Relaxed structures: amorphous Al43Na29Si28 oxide

A learned potential made each cell by melting and quenching, and DFT then relaxed it at 0 K.

A cell of the glass, with its volume free (Al18Na12O57Si12), relaxed in r2SCAN+rVV10:
99
Lattice="10.9546 0 0 0 10.9546 0 0 0 10.9546" pbc="T T T"
O 7.596 3.497 0.187
Na 4.12 3.624 0.605
Na 9.387 4.96 0.568
O 2.028 4.25 0.892
O 10.704 8.9 0.965
O 8.854 1.334 1.09
Na 6.707 5.494 1.064
Na 8.319 9.444 1.167
Si 1.097 9.79 1.172
Na 5.083 8.184 1.321
Si 7.799 2.521 1.514
O 0.979 0.467 1.595
O 3.529 1.593 1.91
O 6.344 2.112 2.002
O 4.765 5.302 1.951
O 5.395 10.417 2.202
Al 1.295 4.344 2.431
Si 2.037 1.379 2.496
O 10.628 4.972 2.549
O 1.786 9.223 2.541
Al 5.096 1.127 2.686
O 8.576 3.388 2.687
O 8.22 5.97 2.897
O 7.001 8.317 2.854
O 1.25 2.674 3.033
Na 10.051 1.366 3.151
Si 3.96 5.786 3.193
Si 9.247 4.742 3.343
O 3.946 7.414 3.306
O 2.384 5.266 3.526
Al 6.213 9.731 3.569
Si 7.773 7.263 3.832
O 2.204 0.474 3.885
Si 1.428 10.009 3.917
O 10.821 10.22 4.229
O 5.066 1.139 4.418
O 7.519 10.665 4.357
O 9.032 7.984 4.517
O 4.389 5.248 4.726
Al 3.711 8.242 4.803
O 9.414 4.69 4.908
O 5.011 9.394 4.913
O 6.728 6.808 4.967
O 2.066 9.007 5.026
Na 3.239 2.222 5.215
Al 9.829 9.275 5.321
Al 2.63 5.419 5.435
O 6.698 3.937 5.534
Al 5.893 5.446 5.644
O 0.91 6.059 5.706
Al 4.973 0.093 5.794
Si 7.696 0.14 5.92
O 3.089 7.118 6.057
Al 1.373 7.716 6.1
Al 10.393 5.19 6.227
O 7.872 1.734 6.269
O 2.523 3.968 6.377
O 9.055 10.39 6.431
O 3.439 0.193 6.502
O 10.788 8.418 6.566
Si 6.757 2.869 6.693
O 6.405 10.573 6.764
Na 6.372 8.085 6.926
O 10.879 3.681 6.999
O 5.329 2.17 7.07
O 1.51 1.759 7.336
O 5.551 5.901 7.261
Na 10.146 1.262 7.506
Si 1.454 3.41 7.478
O 9.68 6.077 7.522
Si 2.522 0.533 7.764
Al 9.782 7.734 7.937
O 1.671 10.158 8.04
O 7.182 3.646 8.162
O 8.127 8.154 8.458
Na 9.477 4.186 8.745
Al 5.919 5.033 8.682
Al 4.764 2.194 8.779
O 1.743 4.001 8.926
O 3.406 1.112 8.996
Na 7.319 10.527 9.036
O 8.739 1.725 9.24
O 10.819 8.346 9.246
O 4.878 3.837 9.4
Al 0.797 9.855 9.487
O 5.997 1.383 9.737
Al 7.288 2.533 9.663
O 6.71 6.153 9.777
Si 7.488 7.599 9.897
O 10.773 0.208 9.983
Al 9.924 1.597 10.545
Al 0.992 4.366 10.469
O 6.583 8.769 10.52
O 10.611 3.205 10.624
O 0.211 5.945 10.607
Al 10.496 7.509 10.794
O 2.006 9.625 10.809
Na 4.38 10.904 10.84
O 8.748 7.251 10.907

A cell of the glass, with its volume free (Al19Na13O59Si12), relaxed in r2SCAN+rVV10:
103
Lattice="11.1271 0 0 0 11.1271 0 0 0 11.1271" pbc="T T T"
Si 1.199 9.63 0.04
Na 5.995 2.665 0.421
Al 3.475 4.579 0.507
Na 10.014 7.7 0.695
O 2.668 9.962 0.671
O 4.176 7.768 0.898
O 3.891 1.577 0.964
Al 2.203 1.889 0.979
Si 5.43 6.662 1.14
O 0.006 9.992 1.084
O 9.425 0.816 1.279
O 2.215 3.658 1.356
O 4.676 5.263 1.527
Si 10.782 0.255 1.912
Al 3.756 9.279 1.891
O 1.011 1.138 1.983
O 10.709 3.694 2.043
O 8.877 5.864 2.008
Si 1.061 4.197 2.394
O 1.042 5.806 2.401
O 6.226 7.196 2.422
O 4.855 10.47 2.448
Na 7.407 10.864 2.368
Al 4.636 1.081 2.48
O 8.749 8.662 2.474
O 6.197 1.865 2.589
Al 7.938 7.133 2.765
Al 9.391 4.461 2.912
O 2.88 8.45 3.159
O 10.569 10.87 3.444
O 8.17 3.438 3.455
Al 9.888 9.279 3.627
O 3.465 1.707 3.665
O 0.176 8.161 3.693
O 1.604 3.694 3.841
Si 7.14 2.257 3.915
Al 0.357 6.374 3.88
Na 4.235 6.359 3.999
Na 1.652 0.32 4.064
Si 1.785 8.331 4.315
O 7.845 0.902 4.403
O 10.219 5.273 4.432
O 8.113 6.868 4.54
Si 2.77 2.805 4.608
O 1.763 6.792 4.903
O 6.175 2.88 5.046
O 9.069 9.356 5.166
O 1.835 9.608 5.25
O 3.693 3.935 5.288
Na 9.774 0.542 5.526
O 1.841 2.006 5.691
Al 8.939 5.611 5.668
O 5.688 5.841 5.685
Si 8.327 8.056 5.727
Al 5.367 4.15 5.847
Na 6.996 10.881 6.109
Na 1.854 4.912 6.202
O 6.881 8.452 6.292
O 9.295 7.093 6.636
O 8.366 4.386 6.661
Al 5.802 7.128 6.837
O 4.191 7.85 6.904
Al 1.527 9.839 6.961
O 11.028 10.415 7.146
Al 2.015 1.623 7.378
O 2.633 11.12 7.545
O 5.625 3.831 7.595
O 1.619 8.206 7.591
Al 7.428 3.738 7.95
Si 3.011 7.455 7.946
O 2.716 5.854 8.004
Na 4.621 9.871 7.967
O 2.858 3.035 8.054
O 7.601 2.018 8.153
O 0.42 1.663 8.291
O 6.507 6.839 8.4
O 6.628 10.658 8.372
Na 10.672 7.323 8.461
Al 4.516 3.023 8.671
Al 10.951 11.075 8.729
Si 6.714 0.977 9.036
Na 8.044 9.152 9.083
O 5.147 1.513 9.184
Al 2.439 4.628 9.218
O 0.722 4.181 9.338
O 3.513 8.056 9.376
O 7.572 4.635 9.49
O 9.502 10.933 9.616
Si 0.365 2.635 9.658
Si 7.336 6.258 9.652
O 1.069 10.394 9.769
O 8.748 7.008 9.934
Na 3.316 0.311 10.016
O 3.981 3.902 10.102
O 10.016 2.508 10.283
O 1.561 1.954 10.511
O 7.301 1.107 10.581
Al 9.046 1.075 10.71
O 2.528 5.737 10.739
Al 2.8 7.447 10.827
Na 9.524 4.698 10.86
O 6.333 6.49 10.964
O 1.14 8.016 11.005

A cell of the glass, with its volume free (Al18Na12O57Si12), relaxed in r2SCAN+rVV10:
99
Lattice="10.9285 0 0 0 10.9285 0 0 0 10.9285" pbc="T T T"
Na 0.953 9.855 0.037
O 10.165 0.727 0.059
O 4.047 2.912 0.303
O 3.559 8.617 0.26
O 7.943 8.972 0.324
O 5.61 10.322 0.429
Si 10.482 2.253 0.457
O 1.094 2.798 0.476
Al 2.501 7.268 0.597
O 2.496 0.466 0.714
O 5.838 5.124 0.77
O 2.945 5.609 0.757
Al 4.235 4.484 1.059
Na 5.969 1.589 1.195
Si 4.633 9.269 1.279
O 5.581 8.039 1.723
Al 7.301 8.293 1.778
O 8.101 6.651 1.878
O 10.009 2.505 2.018
O 1.768 7.757 2.142
Al 6.844 5.283 2.158
Si 2.555 0.174 2.3
Na 9.196 10.792 2.267
O 9.993 8.359 2.419
O 7.843 3.916 2.483
O 10.846 5.822 2.534
O 3.843 10.081 2.472
Si 9.546 6.817 2.733
O 1.126 10.429 2.742
O 4.22 4.036 2.759
Na 1.106 3.418 2.986
Al 0.644 8.826 3.037
O 7.404 9.467 3.035
O 2.68 1.558 3.135
Si 8.907 2.945 3.176
Al 1.419 6.473 3.319
O 5.565 1.662 3.428
Al 4.097 2.474 3.549
O 5.993 5.745 3.646
O 8.274 1.579 3.75
O 2.594 5.603 4.112
Al 4.264 5.112 4.243
O 8.994 6.567 4.227
O 9.731 3.7 4.377
O 0.775 7.775 4.467
Si 7.349 9.501 4.636
Al 6.74 1.506 4.685
O 8.932 9.755 5.008
O 3.766 3.379 5.051
Al 9.279 5.167 5.201
Al 6.543 6.405 5.203
O 6.755 8.14 5.337
O 6.582 10.77 5.294
O 4.899 5.894 5.801
O 6.674 2.635 6.03
O 7.723 5.253 6.034
O 10.835 5.651 6.044
Al 0.199 7.436 6.089
O 1.355 3.472 6.314
Na 0.159 1.459 6.365
Si 2.968 3.065 6.431
Si 9.456 9.591 6.532
O 0.069 10.16 6.498
O 2.911 1.457 6.639
O 9.623 7.976 6.78
Al 7.007 3.976 7.105
Na 5.991 9.533 7.135
Si 0.494 4.568 7.156
O 1.312 7.87 7.387
Al 4.495 5.506 7.481
O 3.615 3.981 7.555
Na 6.98 1.002 7.727
O 10.04 3.924 7.671
O 8.521 10.223 7.667
Al 0.886 9.54 7.939
Si 3.258 0.73 8.107
O 5.996 4.976 8.141
O 2.422 10.262 8.216
O 4.82 0.453 8.267
O 9.894 1.478 8.388
O 1.236 5.276 8.358
O 3.741 6.754 8.437
O 7.767 3.109 8.468
Al 2.014 6.824 8.637
Si 9.324 2.925 8.763
Na 8.793 8.074 8.975
Na 4.12 9.087 9.107
O 2.615 1.785 9.152
Na 5.043 2.976 9.173
O 6.341 8.783 9.234
O 10.613 9.667 9.19
Al 9.415 0.046 9.325
O 7.692 0.223 9.914
Na 5.726 6.584 9.952
O 1.413 7.348 10.173
O 9.734 3.299 10.318
Si 6.865 9.822 10.341
Na 0.825 4.989 10.696
Al 2.597 2.022 10.855

A cell of the glass, with its volume free (Al18Na12O57Si12), relaxed in r2SCAN+rVV10:
99
Lattice="10.9069 0 0 0 10.9069 0 0 0 10.9069" pbc="T T T"
O 6.298 6.536 0.131
Al 3 9.205 0.13
Na 7.081 2.653 0.343
O 3.619 2.667 0.392
Si 4.71 3.924 0.427
O 3.769 5.282 0.45
O 3.41 10.902 0.428
O 9.688 4.214 0.555
O 1.33 9.227 0.557
O 8.908 9.959 0.577
Na 7.134 8.559 0.831
O 6.219 0.529 0.899
O 9.005 1.758 0.861
Na 1.211 0.657 0.988
Al 4.82 6.575 1.097
O 3.958 8.131 1.148
Na 1.913 4.216 1.435
Si 9.747 2.931 1.647
O 5.741 3.933 1.641
Na 7.616 5.428 1.675
O 0.342 2.478 1.995
Al 0.937 9.176 2.228
Al 9.045 10.235 2.358
Si 6.136 0.202 2.494
O 10.769 10.522 2.598
O 5.081 6.731 2.85
O 0.281 7.66 2.769
O 5.517 9.641 2.782
O 8.917 3.367 2.945
O 7.675 0.338 3.045
Al 4.175 8.46 2.96
O 8.537 8.753 3.1
O 2.495 1.114 3.34
O 2.412 8.898 3.26
O 5.203 1.278 3.357
O 8.843 6.079 3.392
Al 1.066 2.075 3.588
O 1.877 3.655 3.637
Al 9.657 7.563 3.638
Na 5.871 3.513 3.813
Al 9.127 4.614 4.201
Si 3.809 1.142 4.255
O 2.023 6.194 4.301
Al 1.39 7.79 4.34
Al 5.142 6.488 4.635
Na 6.875 8.808 4.604
Na 8.314 1.845 4.678
Si 1.416 4.777 4.682
O 4.4 8.097 4.78
O 0.037 1.625 4.945
O 10.731 4.657 4.885
O 4.529 4.922 5.105
O 10.602 7.942 5.136
O 3.874 10.792 5.236
O 3.914 2.422 5.318
O 7.888 4.121 5.337
O 6.639 6.685 5.469
Al 3.609 9.203 5.89
Si 3.682 3.898 6.017
O 1.979 8.52 6.007
O 2.1 4.323 6.13
Si 10.63 1.021 6.416
Al 7.503 5.496 6.38
Al 0.295 8.704 6.602
O 0.009 10.393 6.687
O 9.078 1.372 6.781
O 9.105 6.003 6.92
Na 10.577 4.092 7.003
Na 4.693 0.95 7.184
O 4.575 9.451 7.329
O 0.595 1.926 7.508
O 6.546 2.361 7.543
O 4.166 3.882 7.555
O 6.767 5.16 8.003
Al 8.098 1.927 8.108
O 10.621 7.879 8.057
Al 5.762 3.722 8.245
Si 9.529 6.692 8.298
O 5.201 7.153 8.561
Si 4.727 8.687 8.742
Na 3.314 5.87 8.882
O 8.948 3.209 9.022
Si 0.782 1.757 9.107
O 10.321 5.505 9.189
O 8.273 7.185 9.194
Al 6.646 6.475 9.286
O 2.301 1.366 9.428
O 3.255 8.635 9.425
O 7.77 0.749 9.46
O 4.899 1.139 9.461
O 5.847 9.408 9.705
O 10.679 0.679 9.776
O 0.552 3.245 9.783
Si 10.03 4.059 9.861
O 5.575 3.842 9.966
Al 6.19 0.141 10.097
Na 10.53 8.853 10.133
Si 3.606 1.285 10.407
Al 9.131 0.503 10.59

A cell of the glass, with its volume free (Al19Na13O59Si12), relaxed in r2SCAN+rVV10:
103
Lattice="11.2667 0 0 0 11.2667 0 0 0 11.2667" pbc="T T T"
Si 7.88 11.142 0.303
Al 7.588 5.574 0.363
O 11.253 5.833 0.354
O 4.037 7.05 0.391
O 5.969 4.905 0.456
O 7.112 9.723 0.464
Al 3.073 8.46 0.636
O 4.058 10.075 0.605
Si 0.754 4.47 0.749
O 7.037 1.144 0.958
O 9.985 8.189 0.989
Na 0.114 0.683 1.063
O 9.306 11.054 1.074
O 10.96 3.312 1.223
Al 9.265 3.733 1.402
Al 5.171 6.161 1.383
O 6.737 7.118 1.424
Al 10.278 6.632 1.618
O 8.886 5.472 1.668
Al 6.886 8.805 1.93
Al 9.763 9.586 1.938
O 1.689 4.901 2.016
Na 3.825 2.127 2.06
Si 4.061 10.001 2.349
O 2.903 8.817 2.356
Al 7.16 1.638 2.617
O 5.476 9.346 2.766
O 11.197 10.157 2.819
O 3.659 0.139 2.902
O 8.523 2.917 2.858
O 5.009 5.631 3.047
O 8.328 9.146 2.968
O 10.922 6.64 3.225
O 5.771 2.534 3.252
Na 7.278 6.025 3.44
Si 1.828 4.547 3.572
O 2.944 3.369 3.669
O 7.596 0.515 3.762
Na 1.394 8.076 3.801
O 0.584 1.114 4.201
O 0.368 4.147 4.225
Al 4.135 4.708 4.185
Si 11.201 10.879 4.269
Al 8.111 10.278 4.354
Si 8.668 3.311 4.524
O 8.921 4.907 4.513
O 2.581 5.648 4.519
Al 10.514 5.616 4.53
Na 3.013 0.962 4.758
Si 5.793 2.53 4.894
O 9.741 10.708 4.93
Al 0.261 2.557 5.115
O 9.826 2.556 5.324
O 7.33 2.926 5.332
O 0.952 10.075 5.328
O 4.98 3.854 5.443
O 6.982 9.756 5.531
O 5.304 1.161 5.556
O 10.963 6.267 6.037
Al 5.957 10.943 6.296
O 1.321 2.949 6.45
Na 8.992 0.915 6.649
Na 6.025 8.119 6.687
Na 1.632 5.284 6.875
Si 0.381 9.993 6.875
O 2.831 0.889 7.013
O 10.681 8.73 7.004
O 4.642 9.986 6.981
O 11.025 0.127 7.397
Si 10.7 7.132 7.385
O 7.031 0.287 7.553
Si 2.214 2.244 7.596
Na 6.073 4.133 7.604
Al 3.261 10.625 7.731
O 1.69 9.668 7.839
O 9.185 7.012 7.963
O 6.529 6.521 8.101
O 3.221 3.258 8.409
O 8.339 4.576 8.428
O 0.558 6.742 8.441
Si 7.983 6.137 8.646
Al 11.049 0.929 8.996
O 1.335 1.878 8.975
Si 6.898 0.781 9.063
O 9.848 2.131 9.093
O 7 2.403 9.131
Al 8.56 3.198 9.463
O 3.081 10.72 9.485
Al 1.531 9.881 9.707
O 5.545 0.325 9.783
O 8.103 0.139 9.981
Al 2.56 2.752 10.018
Na 1.969 6.353 10.123
O 0.25 10.954 10.135
O 8.09 6.52 10.25
Na 10.343 7.533 10.164
Na 6.227 8.011 10.285
Al 4.123 0.141 10.692
O 1.801 8.541 10.741
O 1.756 4.035 10.837
O 3.529 1.764 11.078
Na 5.894 2.823 11.054
O 8.389 3.769 11.161

A cell of the glass, with its volume free (Al18Na12O57Si12), relaxed in r2SCAN+rVV10:
99
Lattice="10.9653 0 0 0 10.9653 0 0 0 10.9653" pbc="T T T"
O 7.243 0.873 0.224
O 9.432 2.561 0.36
O 0.95 8.864 0.402
O 9.523 10.237 0.479
Al 0.276 10.414 0.465
Al 0.194 2.508 0.667
O 7.489 9.111 0.793
O 1.248 6.179 0.883
Al 2.16 7.765 0.9
Al 5.636 0.976 1.126
O 7.16 5.04 1.062
O 0.497 0.952 1.573
O 1.009 3.647 1.713
O 5.27 10.27 1.68
Na 3.219 2.341 1.85
O 5.92 7.25 1.987
O 9.592 7.651 2.032
Al 9.01 9.31 1.983
Si 0.84 5.203 2.105
Al 6.386 8.946 2.179
O 5.538 2.181 2.338
Na 8.764 3.607 2.266
O 2.976 8.376 2.346
Si 6.622 5.839 2.356
O 10.258 5.299 2.636
Al 3.991 9.731 2.813
O 10.44 9.994 2.891
O 3.057 0.169 3.144
Si 10.765 0.584 3.096
O 5.613 4.928 3.228
O 1.789 5.755 3.301
Si 9.449 6.616 3.252
O 7.753 9.339 3.281
O 9.516 1.527 3.381
O 7.897 6.127 3.391
Al 5.988 3.202 3.629
Na 4.229 6.856 3.697
Na 0.937 8.531 3.918
O 5.271 9.185 3.968
O 7.652 3.263 4.112
O 0.843 0.755 4.329
O 2.798 2.505 4.275
Si 2.457 0.905 4.43
O 6.943 0.653 4.716
Al 8.289 1.737 4.656
O 10.068 7.083 4.669
Al 6.804 9.918 4.67
Si 1.94 5.713 4.918
O 3.347 4.927 5.09
O 5.206 3.065 5.214
Si 3.65 3.383 5.4
Na 7.242 5.058 5.374
O 2.332 7.216 5.439
O 0.67 5.131 5.675
O 3.007 0.309 5.824
O 8.829 1.85 6.328
Al 10.378 6.366 6.325
O 7.062 9.378 6.338
Na 10.507 3.403 6.441
Na 6.502 1.846 6.818
O 9.122 5.22 6.82
O 3.165 2.945 6.86
Na 4.856 9.539 6.931
Al 3.444 1.281 7.198
Al 2.253 7.145 7.236
O 6.332 5.892 7.317
O 9.506 10.175 7.29
O 8.766 7.667 7.377
O 0.536 7.073 7.51
Si 8.216 9.189 7.484
Al 9.523 0.925 7.611
O 0.164 1.652 7.805
O 3.503 5.971 7.809
O 4.921 0.736 7.948
Al 8.054 6.131 7.857
O 2.764 8.624 8.063
Si 5.055 6.129 8.305
Na 0.46 9.24 8.353
O 2.593 1.032 8.724
O 5.116 7.75 8.71
O 7.652 9.426 9.015
Si 1.059 1.424 9.123
O 8.716 1.003 9.225
Si 3.741 8.429 9.367
Al 4.167 0.539 9.543
O 8.034 5.99 9.59
O 5.309 5.278 9.681
O 7.294 3.199 9.845
O 0.529 0.107 9.859
Na 2.833 5.058 10.001
O 4.161 9.837 9.963
O 1.099 2.67 10.154
Al 6.925 4.826 10.3
Si 8.204 2.021 10.391
Na 6.602 7.679 10.39
O 3.199 7.41 10.489
Al 8.031 10.29 10.493
Na 10.073 6.987 10.839
O 4.414 1.457 10.953
